Relaxed crystal structures

CaZn3O4 (Cm), relaxed in r2SCAN:
{"group": "Cm", "cell": {"a": 12.103, "b": 3.374, "c": 5.784, "beta": 117.89}, "sites": [["Ca", "2a", 0, 0, 0], ["Zn", "2a", 0.2402, 0, 0.8913], ["Zn", "2a", 0.5006, 0, 0.4877], ["Zn", "2a", 0.7557, 0, 0.4133], ["O", "2a", 0.0552, 0, 0.6887], ["O", "2a", 0.3087, 0, 0.2922], ["O", "2a", 0.5742, 0, 0.2545], ["O", "2a", 0.7935, 0, 0.7895]]}

Ca2ZnO3 (Cmc21), relaxed in r2SCAN:
{"group": "Cmc2_1", "cell": {"a": 11.246, "b": 6.483, "c": 4.83}, "sites": [["Ca", "8b", 0.1601, 0.1772, 0], ["Zn", "4a", 0, 0.3382, 0.4701], ["O", "4a", 0, 0.3683, 0.051], ["O", "8b", 0.1536, 0.1766, 0.5095]]}

CaZn7O8 (P3m1), relaxed in r2SCAN:
{"group": "P3m1", "cell": {"a": 6.603, "c": 5.249}, "sites": [["Ca", "1a", 0, 0, 0], ["Zn", "1b", "1/3", "2/3", 0.4979], ["Zn", "3d", 0.5001, 0.4999, 0.9969], ["Zn", "3d", 0.8285, 0.1715, 0.5015], ["O", "1a", 0, 0, 0.4311], ["O", "1b", "1/3", "2/3", 0.88], ["O", "3d", 0.4987, 0.5013, 0.3769], ["O", "3d", 0.8196, 0.1804, 0.8735]]}

CaZnO2 (Pnma), relaxed in r2SCAN:
{"group": "Pnma", "cell": {"a": 5.58, "b": 3.183, "c": 10.709}, "sites": [["Ca", "4c", 0.1255, 0.25, 0.1417], ["Zn", "4c", 0.3705, 0.25, 0.8887], ["O", "4c", 0.1081, 0.25, 0.7446], ["O", "4c", 0.2471, 0.25, 0.4803]]}

CaZnO2 (Pna21), relaxed in r2SCAN:
{"group": "Pna2_1", "cell": {"a": 6.136, "b": 7.159, "c": 5.15}, "sites": [["Zn", "4a", 0.0729, 0.1293, 0], ["Ca", "4a", 0.1047, 0.6218, 0.981], ["O", "4a", 0.0469, 0.1073, 0.3827], ["O", "4a", 0.1031, 0.6405, 0.4319]]}

CaO (Pm-3m), relaxed in r2SCAN:
{"group": "Pm-3m", "cell": {"a": 2.903}, "sites": [["Ca", "1a", 0, 0, 0], ["O", "1b", 0.5, 0.5, 0.5]]}

Ca3ZnO4 (P4/mmm), relaxed in r2SCAN:
{"group": "P4/mmm", "cell": {"a": 3.335, "c": 9.232}, "sites": [["Ca", "1a", 0, 0, 0], ["Ca", "2h", 0.5, 0.5, 0.263], ["Zn", "1b", 0, 0, 0.5], ["O", "1c", 0.5, 0.5, 0], ["O", "1d", 0.5, 0.5, 0.5], ["O", "2g", 0, 0, 0.2666]]}
